Relaxed structures from a DFT study of Re on Al's site at the 1/2⟨110⟩ edge dislocation in Al (Fm-3m)

They can include metastable forms and reference structures, such as a clean host or a free molecule. Learned potentials proposed many of the starting structures, and made any amorphous part.

The defect in the dipole's cell (Al743Re), relaxed in PBEsol with the first 504 atoms held:
744
Lattice="44.2214 0 0 0.0733 27.8419 2.4589 0 0 9.8355" pbc="T T T"
Al 5.705 1.381 0.748
Al 17.616 1.38 0.744
Al 8.663 1.494 0.717
Al 11.652 1.538 0.703
Al 14.649 1.497 0.713
Al 29.39 0.795 0.841
Al 26.454 0.918 0.82
Al 23.516 1.069 0.798
Al 44.054 1.094 0.795
Al 2.763 1.239 0.775
Al 20.571 1.227 0.774
Al 29.549 7.71 0.784
Al 32.38 7.662 0.786
Al 35.214 7.672 0.785
Al 38.047 7.735 0.78
Al 26.724 7.805 0.781
Al 40.875 7.838 0.775
Al 23.913 7.932 0.781
Al 43.688 7.966 0.775
Al 2.254 8.104 0.787
Al 21.132 8.079 0.795
Al 18.395 8.247 0.841
Al 4.997 8.258 0.827
Al 7.69 8.405 0.917
Al 15.707 8.394 0.939
Al 10.361 8.413 1.019
Al 13.035 8.398 1.031
Al 7.086 3.719 1.524
Al 16.238 3.718 1.517
Al 10.112 3.793 1.476
Al 13.195 3.79 1.47
Al 33.798 3.027 1.644
Al 27.994 3.139 1.628
Al 30.898 3.052 1.641
Al 36.697 3.073 1.636
Al 39.597 3.172 1.621
Al 25.085 3.265 1.61
Al 42.499 3.298 1.605
Al 1.188 3.435 1.587
Al 22.164 3.411 1.589
Al 4.118 3.578 1.564
Al 19.221 3.568 1.561
Al 28.193 10.083 1.593
Al 25.406 10.202 1.598
Al 0.751 10.38 1.605
Al 22.637 10.352 1.61
Al 3.505 10.539 1.625
Al 19.889 10.521 1.634
Al 22.864 17.443 1.628
Al 20.097 17.596 1.641
Al 6.101 17.719 1.649
Al 17.312 17.719 1.646
Al 8.904 17.8 1.65
Al 11.71 17.828 1.65
Al 14.514 17.8 1.649
Al 6.241 10.697 1.658
Al 17.155 10.689 1.668
Al 8.977 10.79 1.696
Al 11.7 10.8 1.716
Al 14.421 10.78 1.704
Al 11.655 6.036 2.095
Al 8.524 6.027 2.199
Al 14.783 6.018 2.173
Al 5.454 5.922 2.335
Al 17.883 5.912 2.322
Al 32.364 5.342 2.441
Al 29.497 5.393 2.436
Al 35.23 5.352 2.439
Al 38.097 5.42 2.431
Al 26.625 5.492 2.425
Al 40.967 5.527 2.42
Al 23.745 5.62 2.411
Al 43.842 5.652 2.407
Al 2.512 5.784 2.388
Al 20.845 5.761 2.386
Al 26.855 12.482 2.41
Al 24.095 12.63 2.425
Al 2.047 12.819 2.445
Al 21.346 12.799 2.448
Al 24.37 19.717 2.442
Al 1.468 26.739 2.443
Al 22.008 26.727 2.445
Al 4.394 26.88 2.424
Al 19.069 26.879 2.423
Al 7.321 27.003 2.404
Al 16.133 27.007 2.401
Al 4.802 12.976 2.467
Al 18.598 12.964 2.473
Al 7.563 13.094 2.491
Al 10.326 13.146 2.512
Al 13.083 13.143 2.515
Al 15.841 13.085 2.497
Al 21.592 19.866 2.459
Al 4.633 19.992 2.464
Al 18.784 19.995 2.46
Al 7.463 20.091 2.46
Al 10.297 20.148 2.455
Al 13.13 20.15 2.454
Al 15.961 20.096 2.456
Al 24.955 26.569 2.469
Al 22.045 1.147 3.245
Al 1.297 1.166 3.244
Al 4.233 1.311 3.221
Al 19.095 1.305 3.219
Al 7.181 1.444 3.191
Al 16.135 1.446 3.186
Al 10.153 1.526 3.166
Al 13.155 1.528 3.164
Al 30.964 7.679 3.245
Al 33.797 7.66 3.245
Al 36.631 7.697 3.241
Al 28.135 7.753 3.241
Al 39.463 7.782 3.236
Al 25.316 7.866 3.239
Al 42.284 7.9 3.233
Al 0.865 8.034 3.237
Al 22.517 8.003 3.244
Al 25.527 14.91 3.235
Al 27.922 0.852 3.29
Al 24.986 0.992 3.268
Al 42.591 1.023 3.263
Al 3.632 8.179 3.261
Al 19.757 8.16 3.271
Al 6.349 8.34 3.325
Al 17.047 8.333 3.343
Al 22.78 15.08 3.26
Al 20.027 15.244 3.281
Al 3.373 15.255 3.282
Al 6.145 15.385 3.292
Al 17.263 15.379 3.293
Al 8.927 15.467 3.3
Al 11.709 15.494 3.305
Al 14.488 15.464 3.302
Al 23.22 22.108 3.301
Al 20.329 22.245 3.282
Al 5.983 22.359 3.272
Al 8.851 22.444 3.263
Al 14.583 22.448 3.261
Al 17.453 22.364 3.269
Al 11.717 22.477 3.258
Al 9.027 8.428 3.433
Al 11.697 8.394 3.499
Al 14.37 8.41 3.452
Al 11.652 3.796 3.923
Al 2.65 3.506 4.036
Al 20.697 3.488 4.035
Al 17.735 3.647 4
Al 5.596 3.651 4.005
Al 8.59 3.769 3.958
Al 14.726 3.768 3.95
Al 32.348 3.03 4.102
Al 35.247 3.042 4.1
Al 29.447 3.089 4.094
Al 38.147 3.118 4.088
Al 26.541 3.199 4.078
Al 41.047 3.233 4.072
Al 23.627 3.337 4.059
Al 43.952 3.366 4.055
Al 29.592 10.04 4.051
Al 26.798 10.138 4.054
Al 24.019 10.274 4.062
Al 43.587 10.305 4.057
Al 21.261 10.434 4.079
Al 2.13 10.458 4.072
Al 4.874 10.62 4.099
Al 18.521 10.609 4.109
Al 15.787 10.747 4.146
Al 7.609 10.757 4.136
Al 24.239 17.359 4.075
Al 21.483 17.522 4.095
Al 4.702 17.663 4.107
Al 18.706 17.662 4.103
Al 7.502 17.765 4.108
Al 10.307 17.821 4.109
Al 13.113 17.821 4.108
Al 15.914 17.766 4.107
Al 24.828 24.307 4.126
Al 21.895 24.46 4.102
Al 4.472 24.598 4.084
Al 18.979 24.6 4.082
Al 7.372 24.71 4.068
Al 16.072 24.715 4.065
Al 10.271 24.779 4.057
Al 13.17 24.782 4.056
Al 10.341 10.801 4.169
Al 13.059 10.794 4.173
Al 10.096 6.039 4.586
Al 13.213 6.032 4.57
Al 6.968 5.985 4.738
Al 16.353 5.978 4.715
Al 19.376 5.836 4.822
Al 3.973 5.853 4.828
Al 11.724 27.094 4.846
Al 33.797 5.339 4.899
Al 28.062 5.438 4.89
Al 30.931 5.361 4.898
Al 36.663 5.38 4.894
Al 39.532 5.47 4.885
Al 25.187 5.554 4.878
Al 42.403 5.588 4.873
Al 1.063 5.718 4.858
Al 22.299 5.689 4.859
Al 25.473 12.552 4.875
Al 22.72 12.714 4.894
Al 3.424 12.899 4.914
Al 19.973 12.884 4.919
Al 6.181 13.042 4.938
Al 17.221 13.032 4.944
Al 22.986 19.793 4.912
Al 20.191 19.933 4.919
Al 6.047 20.046 4.921
Al 17.374 20.05 4.917
Al 8.88 20.126 4.916
Al 14.546 20.129 4.914
Al 11.713 20.156 4.913
Al 26.432 26.49 4.943
Al 23.481 26.648 4.915
Al 2.931 26.811 4.892
Al 20.538 26.804 4.893
Al 5.857 26.946 4.872
Al 17.601 26.947 4.871
Al 8.787 27.05 4.854
Al 14.664 27.054 4.852
Al 8.945 13.128 4.961
Al 14.462 13.121 4.967
Al 11.705 13.151 4.976
Al 8.663 1.494 5.635
Al 11.652 1.538 5.621
Al 14.649 1.497 5.631
Al 26.454 0.919 5.738
Al 23.516 1.069 5.716
Al 44.054 1.094 5.713
Al 2.763 1.239 5.692
Al 20.571 1.227 5.692
Al 5.705 1.381 5.666
Al 17.616 1.38 5.662
Al 29.549 7.71 5.702
Al 32.38 7.662 5.704
Al 35.214 7.672 5.702
Al 38.047 7.735 5.698
Al 26.724 7.805 5.698
Al 40.875 7.838 5.693
Al 23.913 7.932 5.698
Al 43.688 7.966 5.693
Al 2.254 8.104 5.704
Al 21.132 8.079 5.712
Al 4.997 8.258 5.745
Al 24.154 14.994 5.707
Al 21.405 15.164 5.73
Al 4.758 15.325 5.746
Al 18.647 15.317 5.747
Al 21.772 22.178 5.749
Al 4.548 22.304 5.736
Al 18.89 22.308 5.734
Al 7.418 22.407 5.726
Al 16.018 22.412 5.723
Al 10.284 22.468 5.719
Al 13.15 22.47 5.718
Al 29.39 0.795 5.759
Al 18.395 8.247 5.759
Al 7.69 8.405 5.835
Al 7.536 15.433 5.756
Al 15.876 15.428 5.757
Al 10.318 15.488 5.762
Al 13.099 15.486 5.763
Al 24.678 22.036 5.776
Al 10.361 8.413 5.937
Al 13.035 8.397 5.948
Al 15.707 8.394 5.856
Al 7.086 3.719 6.442
Al 16.238 3.718 6.435
Al 10.112 3.792 6.393
Al 13.195 3.789 6.388
Al 27.994 3.139 6.546
Al 39.597 3.172 6.539
Al 25.085 3.265 6.528
Al 42.499 3.298 6.522
Al 1.188 3.435 6.505
Al 22.164 3.411 6.507
Al 4.118 3.578 6.481
Al 19.221 3.568 6.479
Al 28.193 10.083 6.511
Al 25.406 10.202 6.516
Al 0.751 10.38 6.522
Al 22.637 10.352 6.528
Al 3.505 10.539 6.543
Al 22.864 17.443 6.545
Al 20.435 24.532 6.55
Al 5.922 24.658 6.534
Al 17.525 24.662 6.532
Al 8.822 24.752 6.52
Al 11.72 24.79 6.514
Al 14.621 24.756 6.518
Al 33.798 3.027 6.561
Al 30.898 3.052 6.558
Al 36.697 3.073 6.554
Al 19.889 10.521 6.552
Al 6.241 10.697 6.576
Al 17.155 10.689 6.586
Al 8.977 10.79 6.614
Al 11.7 10.8 6.634
Al 14.421 10.78 6.622
Al 20.097 17.596 6.559
Al 6.101 17.719 6.567
Al 17.312 17.719 6.564
Al 8.904 17.8 6.567
Al 11.71 17.828 6.567
Al 14.514 17.8 6.566
Al 23.359 24.385 6.572
Al 3.02 24.534 6.551
Al 11.655 6.036 7.013
Al 8.525 6.027 7.116
Al 14.782 6.018 7.09
Al 17.883 5.912 7.24
Al 38.097 5.42 7.349
Al 26.625 5.492 7.343
Al 40.967 5.527 7.338
Al 23.745 5.62 7.328
Al 43.842 5.652 7.325
Al 2.512 5.784 7.306
Al 20.845 5.761 7.304
Al 5.454 5.922 7.253
Al 26.855 12.481 7.327
Al 24.095 12.63 7.343
Al 4.394 26.88 7.342
Al 19.069 26.879 7.341
Al 7.321 27.003 7.321
Al 16.133 27.007 7.319
Al 10.255 27.081 7.307
Al 13.195 27.084 7.307
Al 32.364 5.342 7.358
Al 29.497 5.393 7.354
Al 35.23 5.352 7.356
Al 2.047 12.819 7.362
Al 21.346 12.799 7.365
Al 4.802 12.976 7.385
Al 18.598 12.964 7.391
Al 7.563 13.094 7.408
Al 10.326 13.146 7.43
Al 13.083 13.143 7.433
Al 15.841 13.085 7.415
Al 24.37 19.717 7.36
Al 21.592 19.866 7.376
Al 4.633 19.992 7.382
Al 18.784 19.995 7.377
Al 7.463 20.091 7.377
Al 10.297 20.148 7.373
Al 13.13 20.15 7.372
Al 15.961 20.096 7.374
Al 24.955 26.569 7.387
Al 1.468 26.739 7.361
Al 22.008 26.727 7.363
Al 4.233 1.311 8.139
Al 19.095 1.305 8.136
Al 7.181 1.444 8.108
Al 16.135 1.446 8.104
Al 10.153 1.526 8.083
Al 13.154 1.528 8.081
Al 27.922 0.852 8.207
Al 24.986 0.992 8.185
Al 42.591 1.023 8.18
Al 22.045 1.147 8.163
Al 1.297 1.166 8.161
Al 30.964 7.68 8.162
Al 33.797 7.66 8.162
Al 36.631 7.697 8.159
Al 28.135 7.753 8.158
Al 39.463 7.782 8.153
Al 25.316 7.866 8.156
Al 42.284 7.9 8.15
Al 0.865 8.034 8.155
Al 22.518 8.003 8.161
Al 3.632 8.179 8.178
Al 19.757 8.159 8.188
Al 6.349 8.34 8.242
Al 25.527 14.91 8.153
Al 22.78 15.08 8.178
Al 20.027 15.244 8.198
Al 3.373 15.255 8.199
Al 6.145 15.385 8.21
Al 17.263 15.379 8.211
Al 8.927 15.467 8.218
Al 11.709 15.494 8.223
Al 14.488 15.464 8.22
Al 23.22 22.108 8.219
Al 20.329 22.245 8.2
Al 5.983 22.359 8.19
Al 8.851 22.444 8.18
Al 14.583 22.448 8.178
Al 17.453 22.364 8.187
Al 11.717 22.477 8.176
Al 17.047 8.334 8.26
Al 9.026 8.428 8.35
Al 11.697 8.394 8.416
Al 14.37 8.41 8.369
Al 11.652 3.796 8.841
Al 17.735 3.647 8.917
Al 5.597 3.651 8.922
Al 8.59 3.769 8.875
Al 14.726 3.768 8.867
Al 32.348 3.03 9.02
Al 35.247 3.042 9.017
Al 29.447 3.089 9.011
Al 38.147 3.118 9.005
Al 26.541 3.199 8.996
Al 41.047 3.233 8.989
Al 23.627 3.337 8.976
Al 43.952 3.366 8.972
Al 2.649 3.506 8.953
Al 20.697 3.488 8.953
Al 29.592 10.04 8.968
Al 26.798 10.138 8.971
Al 24.019 10.274 8.979
Al 43.587 10.305 8.975
Al 21.261 10.434 8.996
Al 2.13 10.458 8.99
Al 4.874 10.62 9.017
Al 18.522 10.609 9.026
Al 24.239 17.359 8.993
Al 21.483 17.522 9.012
Al 4.702 17.663 9.024
Al 18.706 17.662 9.021
Al 7.502 17.765 9.025
Al 10.307 17.821 9.026
Al 13.113 17.821 9.025
Al 15.914 17.766 9.024
Al 24.828 24.307 9.044
Al 21.895 24.46 9.019
Al 4.472 24.598 9.001
Al 18.979 24.6 8.999
Al 7.372 24.71 8.985
Al 16.072 24.715 8.983
Al 10.271 24.779 8.975
Al 13.17 24.782 8.974
Al 15.787 10.747 9.063
Al 7.609 10.757 9.053
Al 10.341 10.801 9.086
Al 13.059 10.794 9.09
Al 10.095 6.039 9.503
Al 13.213 6.032 9.488
Al 16.352 5.978 9.631
Al 19.376 5.836 9.739
Al 3.973 5.853 9.745
Al 6.968 5.985 9.654
Al 33.797 5.339 9.816
Al 28.062 5.438 9.807
Al 30.931 5.361 9.815
Al 36.663 5.38 9.811
Al 39.532 5.47 9.802
Al 25.187 5.554 9.795
Al 42.403 5.588 9.79
Al 1.063 5.718 9.775
Al 22.299 5.689 9.777
Al 25.473 12.552 9.792
Al 22.72 12.714 9.812
Al 3.424 12.899 9.832
Al 19.973 12.884 9.837
Al 22.986 19.793 9.829
Al 20.191 19.933 9.836
Al 6.047 20.046 9.838
Al 17.374 20.05 9.834
Al 8.88 20.126 9.833
Al 14.546 20.129 9.831
Al 11.713 20.156 9.83
Al 23.481 26.648 9.833
Al 2.931 26.811 9.81
Al 20.538 26.804 9.81
Al 5.857 26.946 9.79
Al 17.601 26.948 9.788
Al 8.787 27.05 9.771
Al 11.724 27.094 9.764
Al 14.664 27.054 9.77
Al 6.181 13.042 9.855
Al 17.221 13.032 9.861
Al 8.945 13.128 9.878
Al 14.462 13.122 9.884
Al 11.705 13.151 9.893
Al 26.432 26.49 9.86
Al 24.154 14.994 10.624
Al 21.405 15.164 10.648
Al 7.418 22.407 10.643
Al 16.018 22.412 10.64
Al 10.284 22.468 10.636
Al 13.15 22.47 10.635
Al 4.758 15.325 10.664
Al 18.647 15.317 10.664
Al 7.536 15.433 10.673
Al 15.876 15.428 10.674
Al 10.318 15.488 10.68
Al 13.099 15.486 10.681
Al 24.677 22.036 10.693
Al 21.772 22.178 10.667
Al 4.548 22.304 10.654
Al 18.89 22.308 10.651
Al 17.525 24.662 11.449
Al 8.822 24.751 11.437
Al 11.72 24.79 11.431
Al 14.621 24.756 11.435
Al 23.359 24.385 11.489
Al 3.02 24.534 11.468
Al 20.435 24.532 11.468
Al 5.922 24.658 11.452
Al 10.255 27.081 12.225
Al 13.195 27.084 12.224
Al 35.272 0.734 0.843
Al 38.197 0.824 0.823
Al 41.125 0.952 0.808
Al 32.34 0.716 0.851
Al 36.498 17.102 1.51
Al 30.993 10.007 1.592
Al 33.797 9.985 1.593
Al 36.604 10.024 1.591
Al 39.406 10.11 1.594
Al 42.196 10.237 1.594
Al 31.059 17.018 1.555
Al 33.755 16.992 1.556
Al 28.338 17.111 1.577
Al 39.281 17.116 1.603
Al 25.607 17.274 1.605
Al 41.996 17.301 1.63
Al 0.524 17.461 1.638
Al 3.304 17.6 1.646
Al 32.464 19.41 2.227
Al 35.127 19.457 2.162
Al 29.79 19.411 2.303
Al 37.772 19.381 2.304
Al 32.406 12.323 2.4
Al 35.189 12.329 2.397
Al 29.625 12.374 2.403
Al 37.967 12.398 2.401
Al 40.743 12.514 2.417
Al 43.509 12.66 2.429
Al 27.1 19.546 2.4
Al 40.456 19.573 2.419
Al 43.228 19.736 2.454
Al 1.81 19.867 2.465
Al 30.877 26.315 2.535
Al 33.898 26.254 2.53
Al 36.866 26.316 2.504
Al 27.91 26.419 2.5
Al 39.812 26.443 2.47
Al 42.762 26.597 2.457
Al 31.029 14.677 3.202
Al 33.79 14.653 3.198
Al 36.554 14.692 3.204
Al 28.274 14.767 3.217
Al 39.321 14.791 3.235
Al 30.866 0.744 3.307
Al 33.806 0.713 3.309
Al 36.734 0.769 3.295
Al 39.663 0.887 3.274
Al 42.078 14.939 3.255
Al 0.611 15.101 3.268
Al 26.148 21.96 3.347
Al 41.548 21.971 3.295
Al 0.236 22.113 3.288
Al 3.113 22.242 3.281
Al 38.564 21.808 3.36
Al 29.197 21.826 3.472
Al 32.298 21.773 3.649
Al 35.479 21.758 3.575
Al 35.15 17.032 3.946
Al 32.426 17.005 4.009
Al 29.707 17.057 4.024
Al 37.879 17.088 3.988
Al 32.396 9.989 4.051
Al 35.203 10.001 4.051
Al 38.005 10.064 4.052
Al 40.803 10.169 4.053
Al 26.974 17.186 4.051
Al 40.62 17.224 4.08
Al 43.362 17.384 4.094
Al 1.914 17.529 4.1
Al 39.936 24.18 4.11
Al 42.882 24.329 4.104
Al 1.572 24.466 4.097
Al 30.82 24.037 4.235
Al 33.909 23.985 4.221
Al 36.965 24.048 4.177
Al 27.801 24.149 4.162
Al 31.124 19.401 4.721
Al 33.794 19.404 4.661
Al 36.45 19.375 4.776
Al 28.447 19.464 4.818
Al 31.015 12.341 4.861
Al 33.798 12.316 4.86
Al 28.239 12.423 4.867
Al 36.579 12.36 4.861
Al 39.356 12.446 4.873
Al 42.125 12.587 4.882
Al 0.666 12.741 4.897
Al 39.124 19.506 4.882
Al 25.742 19.634 4.885
Al 41.851 19.664 4.907
Al 0.413 19.799 4.919
Al 3.22 19.93 4.924
Al 38.348 26.387 4.945
Al 41.295 26.527 4.916
Al 44.23 26.669 4.906
Al 32.395 26.263 4.999
Al 35.386 26.276 4.983
Al 29.397 26.353 4.982
Al 38.197 0.824 5.745
Al 41.129 0.955 5.729
Al 29.656 14.722 5.667
Al 32.414 14.66 5.652
Al 35.173 14.662 5.652
Al 37.942 14.728 5.676
Al 26.9 14.835 5.683
Al 40.694 14.875 5.704
Al 43.449 15.03 5.722
Al 1.989 15.181 5.733
Al 43.025 22.053 5.747
Al 1.681 22.178 5.745
Al 32.334 0.718 5.767
Al 35.27 0.732 5.765
Al 27.647 21.888 5.849
Al 40.123 21.928 5.762
Al 37.106 21.792 5.91
Al 30.784 21.778 6.045
Al 34.002 21.707 6.114
Al 36.522 17.001 6.407
Al 30.993 10.007 6.51
Al 33.8 9.992 6.511
Al 36.604 10.026 6.511
Al 39.404 10.117 6.513
Al 42.196 10.237 6.514
Al 31.089 17.031 6.476
Al 33.807 16.989 6.461
Al 28.348 17.114 6.497
Al 39.223 17.165 6.524
Al 25.61 17.272 6.522
Al 41.966 17.321 6.553
Al 0.518 17.459 6.558
Al 3.303 17.599 6.564
Al 38.481 24.132 6.595
Al 26.307 24.23 6.601
Al 41.43 24.272 6.566
Al 0.124 24.402 6.56
Al 32.404 23.973 6.699
Al 35.467 23.999 6.662
Al 29.301 24.075 6.652
Al 32.48 19.412 7.142
Al 35.144 19.28 7.23
Al 29.799 19.411 7.229
Al 32.408 12.328 7.319
Al 35.192 12.34 7.321
Al 29.629 12.379 7.321
Al 37.963 12.406 7.329
Al 40.74 12.521 7.336
Al 43.507 12.665 7.347
Al 27.104 19.545 7.313
Al 37.742 19.467 7.353
Al 40.452 19.619 7.356
Al 43.227 19.734 7.374
Al 1.809 19.865 7.382
Al 30.9 26.288 7.446
Al 36.87 26.317 7.43
Al 27.913 26.417 7.418
Al 39.829 26.461 7.393
Al 42.768 26.602 7.372
Al 33.899 26.252 7.453
Al 31.04 14.69 8.116
Al 33.793 14.657 8.116
Al 36.554 14.749 8.136
Al 28.278 14.77 8.132
Al 30.87 0.744 8.223
Al 33.808 0.711 8.224
Al 36.732 0.768 8.211
Al 39.658 0.882 8.193
Al 39.315 14.801 8.153
Al 42.068 14.953 8.168
Al 0.608 15.103 8.186
Al 41.59 22 8.214
Al 0.241 22.114 8.207
Al 3.116 22.241 8.198
Al 38.677 21.879 8.258
Al 26.149 21.96 8.263
Al 29.174 21.824 8.384
Al 35.62 21.623 8.48
Al 32.365 21.754 8.544
Al 32.451 17.024 8.929
Al 29.716 17.06 8.938
Al 35.156 17.061 8.941
Al 32.397 9.994 8.969
Al 35.204 10.001 8.971
Al 38.002 10.064 8.971
Al 40.8 10.175 8.97
Al 37.865 17.147 8.953
Al 26.976 17.186 8.967
Al 40.593 17.245 8.998
Al 43.355 17.388 9.009
Al 1.911 17.529 9.019
Al 39.965 24.204 9.047
Al 42.886 24.337 9.026
Al 1.571 24.465 9.016
Al 33.969 23.939 9.139
Al 30.822 24.024 9.126
Al 36.968 23.988 9.082
Al 27.793 24.153 9.084
Al 31.137 19.4 9.633
Al 33.832 19.446 9.623
Re 36.439 19.291 9.691
Al 28.451 19.462 9.733
Al 31.016 12.342 9.775
Al 33.801 12.323 9.778
Al 28.24 12.422 9.781
Al 36.577 12.396 9.779
Al 39.35 12.457 9.79
Al 42.126 12.584 9.797
Al 0.667 12.741 9.812
Al 39.056 19.544 9.776
Al 25.745 19.635 9.802
Al 41.835 19.669 9.82
Al 0.405 19.801 9.839
Al 3.22 19.931 9.841
Al 41.297 26.529 9.846
Al 44.229 26.669 9.827
Al 32.402 26.256 9.902
Al 35.389 26.25 9.899
Al 29.401 26.353 9.889
Al 38.337 26.366 9.867
Al 29.655 14.716 10.583
Al 32.408 14.658 10.572
Al 35.172 14.714 10.579
Al 26.901 14.834 10.601
Al 37.932 14.789 10.597
Al 40.704 14.856 10.617
Al 43.452 15.022 10.636
Al 1.989 15.181 10.652
Al 40.099 21.918 10.694
Al 43.016 22.048 10.672
Al 1.679 22.178 10.661
Al 37.041 21.664 10.81
Al 27.647 21.885 10.773
Al 30.747 21.789 10.923
Al 33.78 21.807 11.042
Al 38.441 24.077 11.511
Al 26.305 24.229 11.521
Al 41.411 24.257 11.497
Al 0.117 24.397 11.481
Al 32.316 24.041 11.616
Al 35.469 23.959 11.573
Al 29.299 24.084 11.565
